Relaxed structures: In2TeSe

In In2TeSe, every In atom was replaced by Al or Ga. Each began in the structure of In2TeSe, and the atoms and the lattice relaxed within its symmetry.

In2TeSe (P-6m2), relaxed in HSE06+D3 (VASP):
{"group": "P-6m2", "cell": {"a": 4.178, "c": 17.528}, "sites": [["In", "2g", 0, 0, 0.0792], ["In", "2h", "1/3", "2/3", 0.4202], ["Se", "2g", 0, 0, 0.3537], ["Te", "2i", "2/3", "1/3", 0.1612]]}

In2TeSe (P-6m2), relaxed in rVV10 (our DFT code):
{"group": "P-6m2", "cell": {"a": 4.273, "c": 17.067}, "sites": [["In", "2g", 0, 0, 0.0828], ["In", "2h", "1/3", "2/3", 0.4166], ["Se", "2g", 0, 0, 0.3464], ["Te", "2i", "2/3", "1/3", 0.1688]]}

In2TeSe (P-6m2), relaxed in LDA (VASP):
{"group": "P-6m2", "cell": {"a": 4.133, "c": 16.58}, "sites": [["In", "2g", 0, 0, 0.0824], ["In", "2h", "1/3", "2/3", 0.4169], ["Se", "2g", 0, 0, 0.3455], ["Te", "2i", "2/3", "1/3", 0.1698]]}

In2TeSe (P-6m2), relaxed in optPBE-vdW (VASP):
{"group": "P-6m2", "cell": {"a": 4.273, "c": 17.511}, "sites": [["In", "2g", 0, 0, 0.0807], ["In", "2h", "1/3", "2/3", 0.4186], ["Se", "2g", 0, 0, 0.3503], ["Te", "2i", "2/3", "1/3", 0.1645]]}

In2TeSe (P-6m2), relaxed in r2SCAN+D4 (VASP):
{"group": "P-6m2", "cell": {"a": 4.182, "c": 17.414}, "sites": [["In", "2g", 0, 0, 0.0797], ["In", "2h", "1/3", "2/3", 0.4196], ["Se", "2g", 0, 0, 0.3519], ["Te", "2i", "2/3", "1/3", 0.1631]]}

Al2TeSe (P-6m2), relaxed in HSE06+D3 (VASP):
{"group": "P-6m2", "cell": {"a": 3.906, "c": 17.21}, "sites": [["Al", "2g", 0, 0, 0.0743], ["Al", "2h", "1/3", "2/3", 0.4255], ["Se", "2g", 0, 0, 0.3639], ["Te", "2i", "2/3", "1/3", 0.1522]]}

Al2TeSe (P-6m2), relaxed in rVV10 (our DFT code):
{"group": "P-6m2", "cell": {"a": 3.984, "c": 16.749}, "sites": [["Al", "2g", 0, 0, 0.0768], ["Al", "2h", "1/3", "2/3", 0.423], ["Se", "2g", 0, 0, 0.3584], ["Te", "2i", "2/3", "1/3", 0.1578]]}

Al2TeSe (P-6m2), relaxed in optPBE-vdW (VASP):
{"group": "P-6m2", "cell": {"a": 3.976, "c": 17.145}, "sites": [["Al", "2g", 0, 0, 0.0751], ["Al", "2h", "1/3", "2/3", 0.4247], ["Se", "2g", 0, 0, 0.3616], ["Te", "2i", "2/3", "1/3", 0.1543]]}

Al2TeSe (P-6m2), relaxed in r2SCAN+D4 (VASP):
{"group": "P-6m2", "cell": {"a": 3.918, "c": 16.989}, "sites": [["Al", "2g", 0, 0, 0.0753], ["Al", "2h", "1/3", "2/3", 0.4245], ["Se", "2g", 0, 0, 0.3622], ["Te", "2i", "2/3", "1/3", 0.1542]]}

Al2TeSe (P-6m2), relaxed in LDA (SIESTA):
{"group": "P-6m2", "cell": {"a": 3.879, "c": 16.413}, "sites": [["Al", "2g", 0, 0, 0.0774], ["Al", "2h", "1/3", "2/3", 0.4224], ["Se", "2g", 0, 0, 0.3556], ["Te", "2i", "2/3", "1/3", 0.1603]]}

Ga2TeSe (P-6m2), relaxed in HSE06+D3 (VASP):
{"group": "P-6m2", "cell": {"a": 3.924, "c": 16.68}, "sites": [["Ga", "2g", 0, 0, 0.0731], ["Ga", "2h", "1/3", "2/3", 0.4264], ["Se", "2g", 0, 0, 0.3619], ["Te", "2i", "2/3", "1/3", 0.1524]]}

Ga2TeSe (P-6m2), relaxed in rVV10 (our DFT code):
{"group": "P-6m2", "cell": {"a": 4.024, "c": 16.265}, "sites": [["Ga", "2g", 0, 0, 0.0759], ["Ga", "2h", "1/3", "2/3", 0.4235], ["Se", "2g", 0, 0, 0.3561], ["Te", "2i", "2/3", "1/3", 0.1582]]}

Ga2TeSe (P-6m2), relaxed in LDA (VASP):
{"group": "P-6m2", "cell": {"a": 3.884, "c": 15.892}, "sites": [["Ga", "2g", 0, 0, 0.0752], ["Ga", "2h", "1/3", "2/3", 0.4242], ["Se", "2g", 0, 0, 0.3558], ["Te", "2i", "2/3", "1/3", 0.1588]]}

Ga2TeSe (P-6m2), relaxed in optPBE-vdW (VASP):
{"group": "P-6m2", "cell": {"a": 4.01, "c": 16.742}, "sites": [["Ga", "2g", 0, 0, 0.0736], ["Ga", "2h", "1/3", "2/3", 0.4257], ["Se", "2g", 0, 0, 0.3599], ["Te", "2i", "2/3", "1/3", 0.154]]}

Ga2TeSe (P-6m2), relaxed in r2SCAN+D4 (VASP):
{"group": "P-6m2", "cell": {"a": 3.921, "c": 16.523}, "sites": [["Ga", "2g", 0, 0, 0.0732], ["Ga", "2h", "1/3", "2/3", 0.4262], ["Se", "2g", 0, 0, 0.3608], ["Te", "2i", "2/3", "1/3", 0.1534]]}
